Relaxed structures from a DFT study of the (201)[010] symmetric tilt grain boundary in rutile TiO2

They can include metastable forms and reference structures, such as a clean host or a free molecule. Learned potentials proposed many of the starting structures, and made any amorphous part.

One form of the boundary (68 O and 34 Ti atoms), relaxed in r2SCAN:
102
Lattice="4.5963 0 0 0 7.4838 0 2.1189 3.2009 32.0884" pbc="T T T"
Ti 0 0 0
O 3.708 1.726 0.198
O 1.41 3.185 0.722
Ti 2.32 4.948 0.875
O 3.181 6.631 1.078
O 0.882 0.61 1.628
Ti 4.635 2.312 1.805
O 3.712 4.057 1.998
O 1.42 5.511 2.533
Ti 2.309 7.218 2.795
O 3.179 1.498 2.915
O 0.875 2.937 3.458
Ti 4.562 4.703 3.566
O 3.739 6.395 3.752
O 1.445 7.846 4.36
Ti 2.3 2.132 4.471
O 3.155 3.851 4.707
O 0.865 5.224 5.291
O 3.732 1.268 5.592
Ti 4.636 6.956 5.56
O 1.507 2.648 6.26
Ti 2.359 4.605 6.303
O 3.17 6.144 6.359
Ti 4.69 1.841 7.037
O 0.709 7.575 7.127
O 3.78 3.574 7.289
O 1.935 4.857 8.4
O 4.141 1.817 8.962
Ti 3.249 3.648 9.048
O 2.083 7.533 9.472
Ti 1.18 6.018 9.759
O 4.569 4.385 10.022
O 2.249 2.701 10.363
Ti 3.294 8.504 10.395
O 4.316 6.884 10.777
O 2.052 5.322 11.185
Ti 0.965 3.589 11.553
O 4.688 1.968 11.743
O 2.415 7.926 12.2
Ti 3.405 6.301 12.431
O 4.278 4.562 12.66
O 1.951 3.054 13.101
Ti 1.08 8.784 13.272
O 4.731 7.123 13.529
O 2.424 5.644 13.985
Ti 3.346 3.905 14.225
O 4.25 2.225 14.437
O 1.958 8.218 14.928
Ti 1.108 6.511 15.167
O 4.734 4.803 15.357
O 2.444 3.313 15.842
Ti 3.358 1.6 16.044
O 4.272 7.372 16.247
O 1.981 5.881 16.731
Ti 5.607 4.173 16.921
O 4.757 2.467 17.16
O 2.466 8.459 17.651
Ti 3.37 6.78 17.863
O 4.291 5.041 18.103
O 1.985 3.562 18.559
Ti 5.636 1.901 18.816
O 4.764 7.631 18.988
O 2.438 6.122 19.428
Ti 3.31 4.384 19.657
O 4.3 2.759 19.888
O 2.027 8.717 20.345
Ti 5.75 7.096 20.535
O 4.663 5.363 20.903
O 2.399 3.801 21.311
Ti 3.421 2.181 21.693
O 4.466 7.983 21.725
O 2.146 6.299 22.067
Ti 5.536 4.667 22.329
O 4.632 3.152 22.616
Ti 3.466 7.037 23.04
O 2.574 8.868 23.126
O 4.78 5.828 23.688
O 2.935 7.111 24.8
O 6.006 3.11 24.962
Ti 2.025 8.844 25.052
O 3.545 4.541 25.729
Ti 4.356 6.079 25.785
O 5.208 8.036 25.829
Ti 2.079 3.728 26.528
O 2.983 9.416 26.496
O 5.85 5.461 26.797
O 3.56 6.834 27.382
Ti 4.415 8.552 27.618
O 5.27 2.839 27.728
O 2.976 4.29 28.337
Ti 2.153 5.981 28.522
O 5.84 7.748 28.63
O 3.536 9.187 29.173
Ti 4.406 3.467 29.293
O 5.295 5.174 29.555
O 3.003 6.628 30.091
Ti 2.08 8.373 30.283
O 5.834 10.075 30.46
O 3.534 4.054 31.01
Ti 4.395 5.736 31.214
O 5.305 7.499 31.367
O 3.007 8.958 31.891

One form of the boundary (72 O and 36 Ti atoms), relaxed in r2SCAN:
108
Lattice="4.5963 0 0 0 7.4838 0 2.2448 1.6325 33.4697" pbc="T T T"
Ti 2.298 3.742 0
O 1.419 5.472 0.193
O 3.721 6.921 0.733
Ti 4.613 1.216 0.87
O 0.873 2.898 1.071
O 3.175 4.346 1.637
Ti 2.346 6.067 1.807
O 1.433 0.323 1.967
O 3.74 1.763 2.542
Ti 4.586 3.477 2.794
O 0.867 5.251 2.91
O 3.153 6.672 3.47
Ti 2.231 0.976 3.559
O 1.485 2.696 3.714
O 3.756 4.099 4.391
Ti 4.607 5.882 4.454
O 0.806 7.617 4.624
O 3.084 1.487 5.3
Ti 2.296 3.239 5.567
O 1.493 5.048 5.602
O 0.747 2.52 6.144
Ti 4.622 0.919 6.266
O 3.851 6.375 6.294
Ti 2.38 5.719 7.068
O 1.515 7.431 7.121
O 2.795 3.692 7.38
O 4.324 1.358 8.183
O 2.037 5.916 8.92
Ti 1.07 7.711 8.951
Ti 3.396 2.871 9.131
O 4.557 4.138 9.279
O 2.378 1.087 9.764
O 4.645 6.797 10.202
Ti 1.141 5.15 10.4
O 2.153 3.537 10.528
O 4.455 1.948 10.957
Ti 3.464 7.891 11.376
O 2.475 6.113 11.552
O 4.817 4.547 11.996
Ti 1.109 2.832 12.144
O 2.079 1.195 12.443
O 4.346 7.189 12.893
Ti 3.376 5.436 13.035
O 2.522 3.759 13.298
O 4.81 2.279 13.754
Ti 1.123 8.056 14.066
O 2.033 6.343 14.232
O 4.327 4.853 14.725
Ti 3.433 3.169 14.93
O 2.511 1.436 15.13
O 4.812 7.434 15.623
Ti 1.126 5.689 15.787
O 2.028 4.01 16.024
O 4.332 2.526 16.515
Ti 3.421 0.816 16.735
O 2.509 6.591 16.955
O 4.813 5.106 17.446
Ti 5.715 3.428 17.683
O 2.029 1.682 17.846
O 4.33 7.68 18.34
Ti 3.408 5.947 18.54
O 2.514 4.263 18.745
O 4.808 2.773 19.238
Ti 5.718 1.06 19.404
O 2.031 6.838 19.716
O 4.319 5.357 20.172
Ti 3.465 3.68 20.435
O 2.495 1.927 20.576
O 4.762 7.922 21.027
Ti 5.732 6.285 21.325
O 2.024 4.57 21.474
O 4.367 3.003 21.917
Ti 3.377 1.225 22.093
O 2.386 7.168 22.512
O 4.688 5.579 22.942
Ti 5.7 3.966 23.069
O 2.196 2.319 23.268
O 4.464 8.029 23.706
O 2.285 4.978 24.191
Ti 3.445 6.245 24.338
Ti 5.771 1.405 24.518
O 4.804 3.201 24.55
O 2.517 7.759 25.287
O 4.046 5.425 26.089
O 5.326 1.685 26.348
Ti 4.461 3.397 26.402
O 2.99 2.742 27.175
Ti 2.219 8.197 27.204
O 6.094 6.596 27.326
O 5.348 4.069 27.868
Ti 4.546 5.877 27.902
O 3.757 7.629 28.17
O 6.035 1.499 28.845
Ti 2.234 3.234 29.015
O 3.085 5.017 29.078
O 5.356 6.42 29.756
Ti 4.61 8.141 29.91
O 3.688 2.444 30
O 5.975 3.866 30.559
Ti 2.256 5.639 30.676
O 3.101 7.354 30.928
O 5.408 8.793 31.503
Ti 4.495 3.049 31.663
O 3.666 4.77 31.833
O 5.968 6.218 32.399
Ti 2.228 7.901 32.599
O 3.12 2.195 32.736
O 5.422 3.645 33.276

One form of the boundary (148 O and 74 Ti atoms), relaxed in r2SCAN:
222
Lattice="9.1926 0 0 0 7.4838 0 -2.9148 -0.38 34.2515" pbc="T T T"
Ti 6.88 3.756 0.054
O 1.385 5.457 0.208
O 5.998 5.453 0.2
O 3.693 6.933 0.704
O 8.28 6.945 0.691
Ti 4.649 1.13 0.938
Ti -0.021 1.198 0.94
O 0.918 2.878 1.127
O 5.484 2.875 1.093
O 3.211 4.362 1.611
O 7.808 4.36 1.601
Ti 6.93 6.098 1.743
Ti 2.267 6.048 1.81
O 1.387 0.285 2.044
O 5.998 0.3 2.014
O 3.684 1.776 2.541
O 8.322 1.775 2.527
Ti 4.535 3.509 2.711
Ti 0.071 3.507 2.766
O 5.516 5.197 2.945
O 0.954 5.192 2.961
O 3.209 6.685 3.435
O 7.84 6.695 3.379
Ti 2.303 0.871 3.625
Ti 6.914 0.925 3.696
O 6.032 2.597 3.736
O 1.388 2.621 3.898
O 3.67 4.085 4.332
O 8.266 4.148 4.294
Ti 4.681 5.9 4.482
Ti -0.116 5.897 4.555
O 5.534 0.04 4.713
O 0.932 0.047 4.808
O 3.152 1.47 5.302
O 7.845 1.547 5.273
Ti 6.826 3.291 5.35
Ti 2.426 3.129 5.463
O 5.932 4.952 5.711
O 1.258 4.845 5.89
O 8.212 6.522 6.041
O 3.725 6.448 6.154
O 5.431 2.34 6.314
Ti 0.082 0.756 6.413
Ti 4.633 0.653 6.591
O 0.922 2.415 6.768
O 7.754 3.74 6.91
O 3.373 3.871 7.007
Ti 2.417 5.542 7.084
Ti 6.87 5.662 7.308
O 1.434 7.12 7.374
O 5.955 7.187 7.401
Ti 0.096 3.848 7.906
Ti 4.915 3.159 8.039
O 3.798 1.334 8.127
O 8.454 5.583 8.305
O -0.437 0.735 8.387
O 6.359 2.123 8.591
O 5.83 4.682 8.671
O 1.577 4.914 8.749
Ti 0.565 6.8 9.075
O -0.341 3.193 9.519
Ti 7.529 1.596 9.752
O 4.12 3.233 9.755
O 2.159 -0.064 10.035
Ti 3.147 1.608 9.985
O 6.887 7.361 10.119
O 4.436 5.871 10.643
Ti 5.419 4.421 10.698
O -0.007 5.888 10.693
O 1.791 2.496 10.91
Ti 0.806 4.218 10.906
O 6.448 2.549 11.078
O -0.463 0.986 11.408
O 4.098 0.981 11.385
Ti 7.646 6.834 11.634
Ti 3.154 6.711 11.661
O 6.836 5.079 11.826
O 2.235 5.043 11.859
O -0.072 3.579 12.336
O 4.545 3.643 12.356
Ti 0.785 1.759 12.54
Ti 5.523 2.01 12.541
O 1.75 0.159 12.797
O 6.345 0.195 12.808
O -0.556 6.153 13.348
O 4.016 6.2 13.299
Ti 3.181 4.427 13.532
Ti 7.698 4.535 13.573
O 2.246 2.759 13.681
O 6.822 2.761 13.731
O -0.068 1.275 14.171
O 4.514 1.283 14.193
Ti 0.831 6.962 14.386
Ti 5.399 7.129 14.381
O 1.75 5.325 14.607
O 6.321 5.33 14.588
O 4.043 3.847 15.107
O -0.553 3.856 15.091
Ti 3.081 2.098 15.256
Ti 7.767 2.135 15.3
O 2.23 0.42 15.517
O 6.835 0.427 15.511
O -0.053 6.429 16.032
O 4.533 6.435 16.019
Ti 5.421 4.743 16.227
Ti 0.862 4.727 16.29
O 1.738 2.997 16.423
O 6.345 3.011 16.424
O -0.551 1.522 16.926
O 4.036 1.526 16.918
Ti -1.457 -0.19 17.126
Ti 3.139 -0.19 17.126
O 2.242 5.578 17.333
O 6.829 5.582 17.325
O -0.067 4.093 17.827
O 4.54 4.107 17.828
Ti 0.857 2.361 18.024
Ti 5.416 2.377 17.962
O 1.744 0.669 18.233
O 6.331 0.675 18.219
O -0.557 6.677 18.74
O 4.048 6.684 18.734
Ti -1.489 4.969 18.951
Ti 3.197 5.006 18.996
O 2.234 3.257 19.144
O 6.83 3.248 19.16
O 4.528 1.779 19.644
O -0.043 1.774 19.663
Ti 0.879 -0.025 19.87
Ti 5.447 0.142 19.865
O 1.764 5.821 20.059
O 6.346 5.829 20.08
O -0.544 4.343 20.52
O 4.032 4.344 20.571
Ti -1.42 2.569 20.678
Ti 3.097 2.677 20.719
O 6.833 0.951 20.903
O 2.262 0.904 20.952
O -0.067 6.909 21.444
O 4.528 6.945 21.455
Ti 0.754 5.094 21.71
Ti 5.493 5.344 21.712
O 1.733 3.461 21.896
O 6.35 3.525 21.915
O -0.558 2.025 22.425
O 4.043 2.061 22.392
Ti -1.368 0.27 22.617
Ti 3.124 0.393 22.59
O 6.741 6.118 22.843
O 2.18 6.123 22.866
O -0.17 4.555 23.173
Ti 5.472 2.886 23.346
O 4.487 4.608 23.342
O 1.842 1.233 23.609
O 6.285 1.215 23.559
Ti 0.859 2.683 23.554
O -0.609 -0.257 24.133
O 4.119 7.168 24.216
Ti 3.13 5.496 24.266
O 2.158 3.871 24.496
Ti -1.251 5.507 24.499
O 6.618 3.911 24.733
Ti 5.712 0.303 25.177
O 4.701 2.19 25.503
O 0.448 2.422 25.58
O -0.081 4.981 25.66
O -2.176 1.521 25.946
O 6.715 6.369 25.864
O 2.48 5.77 26.124
Ti 1.363 3.945 26.212
Ti 6.182 3.255 26.345
O 0.322 -0.083 26.85
O 4.844 -0.016 26.877
Ti -0.592 1.442 26.944
Ti 3.861 1.562 27.167
O 2.905 3.233 27.244
O -1.476 3.364 27.341
O 5.356 4.689 27.484
Ti 1.645 6.451 27.66
Ti 6.196 6.348 27.839
O 0.847 4.764 27.938
O 2.553 0.656 28.098
O -1.935 0.582 28.211
O 5.019 2.259 28.362
O 0.346 2.152 28.54
Ti 3.852 3.974 28.788
Ti -0.548 3.813 28.901
O 3.126 5.634 28.949
O -1.567 5.557 28.979
O 5.346 7.057 29.444
O 0.744 7.064 29.538
Ti 6.393 1.207 29.696
Ti 1.597 1.204 29.769
O 2.607 3.019 29.919
O -1.988 2.956 29.958
O 4.89 4.483 30.353
O 0.246 4.507 30.515
Ti -0.637 6.179 30.556
Ti 3.975 6.232 30.626
O 3.069 0.419 30.816
O -1.562 0.409 30.873
O 0.762 1.907 31.306
O 5.324 1.911 31.291
Ti 1.742 3.595 31.541
Ti 6.207 3.596 31.485
O -2.044 5.329 31.725
O 2.593 5.328 31.711
O 0.28 6.804 32.237
O 4.891 6.819 32.208
Ti 4.01 1.056 32.442
Ti -0.652 1.006 32.508
O 3.067 2.742 32.641
O -1.53 2.744 32.651
O 5.359 4.226 33.125
O 0.794 4.229 33.158
Ti 6.299 5.905 33.312
Ti 1.629 5.973 33.314
O 2.584 0.171 33.548
O -2.002 0.159 33.561
O 4.893 1.647 34.043
O 0.28 1.651 34.051
Ti -0.602 3.348 34.197

One form of the boundary (72 O and 36 Ti atoms), relaxed in r2SCAN:
108
Lattice="4.5963 0 0 0 7.4838 0 -2.0782 -0.647 33.5813" pbc="T T T"
Ti 2.298 3.742 0
O 1.381 5.447 0.233
O 3.689 6.938 0.709
Ti 4.523 1.147 0.909
O 0.92 2.87 1.117
O 3.23 4.365 1.587
Ti 2.318 6.048 1.871
O 1.385 0.275 2.024
O 3.664 1.787 2.49
Ti 0.078 3.538 2.678
O 0.945 5.19 3.003
O 3.212 6.687 3.451
Ti 2.276 0.923 3.579
O 1.341 2.581 3.84
O 3.605 4.155 4.227
Ti -0.035 5.862 4.696
O 0.914 -0.025 4.789
O 3.255 1.545 5.161
Ti 2.417 3.326 5.34
O 1.154 4.713 5.807
O 3.592 6.452 6.238
Ti -0.078 0.774 6.35
O 1.111 2.261 6.652
O 3.444 3.746 6.857
Ti 0.51 3.767 7.462
O 1.069 7.19 7.522
O 3.451 0.978 7.864
Ti 2.555 6.57 7.969
O 1.854 4.813 8.595
O 0.057 3.07 9.211
Ti 3.55 1.589 9.696
O 2.683 7.215 9.782
Ti 1.262 4.263 10.363
O 0.177 5.664 10.355
O 2.212 2.389 10.582
O -0.063 0.866 11.082
Ti 3.573 6.642 11.329
O 2.588 4.937 11.563
O 0.312 3.442 12.002
Ti 1.258 1.804 12.32
O 2.153 0.057 12.47
O -0.152 6.029 13.008
Ti 3.597 4.314 13.136
O 2.636 2.626 13.357
O 0.344 1.156 13.836
Ti 1.28 6.892 14.023
O 2.154 5.195 14.279
O -0.138 3.717 14.764
Ti 3.532 2.005 15.02
O 2.658 0.294 15.175
O 0.361 6.297 15.698
Ti 1.238 4.602 15.865
O 2.164 2.871 16.081
O -0.137 1.395 16.579
Ti -1.039 -0.324 16.791
O 2.655 5.442 17.003
O 0.354 3.966 17.5
Ti 1.28 2.235 17.716
O 2.157 0.539 17.883
O -0.139 6.543 18.406
Ti -1.014 4.831 18.562
O 2.656 3.12 18.818
O 0.364 1.642 19.302
Ti 1.238 -0.055 19.558
O 2.174 5.681 19.745
O -0.118 4.211 20.225
Ti -1.079 2.523 20.446
O 2.67 0.808 20.574
O 0.365 6.78 21.111
Ti 1.26 5.033 21.262
O 2.206 3.394 21.58
O -0.07 1.9 22.018
Ti -1.055 0.195 22.252
O 2.581 5.971 22.499
O 0.306 4.447 22.999
O 2.341 1.173 23.226
Ti 1.256 2.574 23.218
O -0.165 -0.378 23.799
Ti -1.032 5.248 23.885
O 2.462 3.767 24.37
O 0.664 2.024 24.987
Ti -0.037 0.267 25.612
O -0.933 5.859 25.717
O 1.449 -0.353 26.059
Ti 2.008 3.07 26.119
O -0.926 3.091 26.724
O 1.407 4.576 26.929
Ti 2.596 6.062 27.232
O -1.074 0.385 27.343
O 1.364 2.124 27.775
Ti 0.101 3.511 28.242
O -0.737 5.291 28.421
O 1.604 6.862 28.792
Ti 2.553 0.975 28.885
O -1.087 2.682 29.354
O 1.177 4.256 29.742
Ti 0.242 5.914 30.003
O -0.694 0.15 30.131
O 1.573 1.647 30.578
Ti 2.44 3.299 30.904
O -1.145 5.05 31.092
O 1.133 6.562 31.557
Ti 0.2 0.788 31.71
O -0.712 2.472 31.994
O 1.598 3.967 32.465
Ti -2.005 5.69 32.672
O -1.171 -0.101 32.872
O 1.137 1.39 33.348

One form of the boundary (144 O and 72 Ti atoms), relaxed in r2SCAN:
216
Lattice="9.1926 0 0 0 7.4838 0 -0.7568 2.3334 33.1799" pbc="T T T"
Ti 2.27 3.737 0.023
O 3.208 5.45 0.202
O 7.801 5.452 0.193
O 0.903 6.938 0.703
O 5.501 6.94 0.698
Ti 4.614 1.194 0.823
Ti 9.155 1.165 0.851
O 3.692 2.883 1.115
O 8.295 2.883 1.109
O 1.403 4.356 1.617
O 5.992 4.358 1.611
Ti 6.914 6.045 1.865
Ti 2.319 6.068 1.911
O 3.209 0.305 2.035
O 7.797 0.304 2.018
O 0.908 1.781 2.529
O 5.492 1.783 2.529
Ti -0.013 3.475 2.738
Ti 4.581 3.52 2.706
O 8.308 5.196 2.926
O 3.7 5.203 2.965
O 1.404 6.699 3.412
O 5.999 6.682 3.405
Ti 6.815 0.939 3.561
Ti 2.288 0.998 3.551
O 3.218 2.637 3.846
O 7.815 2.611 3.821
O 0.947 4.094 4.336
O 5.54 4.086 4.332
Ti 0.065 5.701 4.582
Ti 4.678 5.713 4.661
O 8.296 7.534 4.724
O 3.688 7.524 4.762
O 1.457 1.531 5.305
O 6.042 1.506 5.286
Ti 6.965 3.184 5.506
Ti 2.449 3.242 5.603
O 7.855 4.916 5.662
O 3.317 4.925 5.798
Ti -0.019 0.687 6.121
O 0.979 6.48 6.052
O 5.612 6.497 6.064
Ti 4.498 0.664 6.214
O 3.813 2.395 6.534
O 8.396 2.366 6.543
O 6.002 3.754 7.029
O 1.4 3.86 7.13
Ti 6.946 5.567 7.328
Ti 2.114 5.691 7.448
O 3.423 7.2 7.527
O 8.003 7.198 7.554
Ti -0.081 3.18 8.266
Ti 4.56 3.754 8.321
O 8.088 4.632 8.532
O 5.606 5.702 8.508
O 0.894 1.298 8.593
O 0.968 6.273 8.605
O 3.254 2.532 8.892
O 3.326 5.04 8.907
O 5.325 0.889 8.967
O 7.807 1.962 8.99
Ti 4.3 6.921 9.234
Ti 8.855 7.493 9.18
O 5.411 3.457 9.946
Ti 2.108 1.947 10.046
O 0.798 3.459 9.971
Ti 6.468 1.822 10.169
O 2.821 7.603 10.369
O 7.411 7.497 10.471
O 0.408 6.138 10.964
O 5.017 6.108 10.956
Ti 8.918 4.41 11.281
O 3.241 2.741 11.443
O 7.801 2.758 11.432
Ti 4.245 4.433 11.375
O 0.902 1.185 11.698
O 5.558 1.175 11.836
Ti 1.768 6.998 11.907
Ti 6.449 6.938 12.004
O 7.372 5.247 12.216
O 2.764 5.271 12.198
O 0.534 3.784 12.736
Ti 8.724 1.971 12.84
O 5.12 3.793 12.774
Ti 4.137 1.952 12.911
O 3.271 7.836 13.16
O 7.872 7.83 13.168
O 1.005 6.376 13.653
O 5.599 6.352 13.678
Ti 6.591 4.67 13.918
Ti 1.919 4.751 13.92
O 7.414 2.944 14.092
O 2.819 2.958 14.084
O 0.524 1.465 14.529
O 5.108 1.456 14.569
Ti 4.262 7.235 14.792
Ti 8.825 7.299 14.833
O 3.311 5.521 14.975
O 7.916 5.526 14.976
O 5.612 4.046 15.483
O 1.007 4.051 15.467
Ti 1.936 2.308 15.59
Ti 6.495 2.307 15.654
O 2.819 8.102 15.879
O 7.43 8.106 15.891
O 0.526 6.619 16.384
O 5.117 6.621 16.388
Ti -0.378 4.909 16.59
Ti 4.218 4.909 16.59
O 3.319 3.196 16.792
O 7.91 3.199 16.796
O 1.006 1.711 17.289
O 5.617 1.715 17.301
Ti 1.941 7.51 17.526
Ti 6.5 7.509 17.59
O 2.824 5.771 17.697
O 7.429 5.767 17.713
O 0.52 4.291 18.203
O 5.125 4.296 18.205
Ti -0.389 2.518 18.346
Ti 4.173 2.582 18.388
O 3.328 8.361 18.61
O 7.912 8.352 18.65
O 1.022 6.873 19.088
O 5.617 6.859 19.096
Ti 1.844 5.147 19.262
Ti 6.517 5.066 19.259
O 7.43 3.441 19.527
O 2.837 3.465 19.502
O 0.564 1.987 20.012
O 5.164 1.981 20.02
Ti -0.288 7.846 20.34
Ti 4.299 7.865 20.269
O 3.316 6.024 20.406
O 7.902 6.033 20.444
O 5.671 4.546 20.981
O 1.063 4.57 20.964
Ti 1.987 2.88 21.176
Ti 6.667 2.819 21.273
O 2.878 8.643 21.344
O 7.534 8.632 21.481
O 0.635 7.059 21.748
O 5.195 7.076 21.737
Ti 4.19 5.385 21.804
Ti -0.482 5.408 21.899
O 3.419 3.709 22.224
O 8.028 3.679 22.215
O 1.025 2.32 22.709
O 5.615 2.214 22.811
Ti 1.968 7.996 23.011
Ti 6.328 7.871 23.134
O 3.025 6.36 23.234
O 7.638 6.358 23.209
Ti 4.136 2.896 23.946
Ti -0.419 2.324 24
O 0.629 7.856 24.19
O 3.111 8.928 24.213
O 5.109 4.777 24.273
O 5.182 7.285 24.288
O 7.468 3.544 24.575
O 0.348 5.185 24.648
O 7.542 8.519 24.587
O 2.83 4.115 24.672
Ti 3.876 6.063 24.859
Ti 8.517 6.637 24.914
O 0.433 2.619 25.625
O 5.013 2.617 25.652
Ti 6.322 4.127 25.732
Ti 1.49 4.25 25.852
O 7.036 5.957 26.05
O 2.433 6.063 26.151
O 4.623 7.422 26.645
O 0.039 7.451 26.637
Ti 3.938 9.153 26.966
O 2.824 3.32 27.116
O 7.457 3.337 27.128
Ti 8.455 9.13 27.059
O 5.119 4.892 27.382
O 0.581 4.901 27.518
Ti 5.987 6.575 27.577
Ti 1.47 6.633 27.674
O 2.394 8.312 27.893
O 6.979 8.286 27.875
O 4.747 2.293 28.417
O 0.14 2.283 28.456
Ti 3.758 4.105 28.519
Ti 8.371 4.116 28.597
O 2.896 5.731 28.848
O 7.489 5.723 28.843
O 5.218 7.18 29.334
O 0.621 7.207 29.359
Ti 6.148 8.819 29.629
Ti 1.621 8.878 29.619
O 2.437 3.135 29.775
O 7.032 3.118 29.768
O 4.736 4.615 30.215
O 0.127 4.621 30.253
Ti 8.449 6.343 30.442
Ti 3.855 6.297 30.473
O 2.943 8.034 30.651
O 7.528 8.037 30.651
O 5.227 9.512 31.145
O 0.639 9.513 31.162
Ti 6.117 3.749 31.269
Ti 1.522 3.772 31.315
O 2.444 5.459 31.569
O 7.033 5.462 31.562
O 0.141 6.934 32.071
O 4.744 6.934 32.065
Ti -0.719 8.652 32.329
Ti 3.822 8.624 32.357
O 2.935 2.878 32.481
O 7.533 2.879 32.477
O 0.635 4.366 32.987
O 5.228 4.367 32.978
Ti 6.165 6.08 33.157
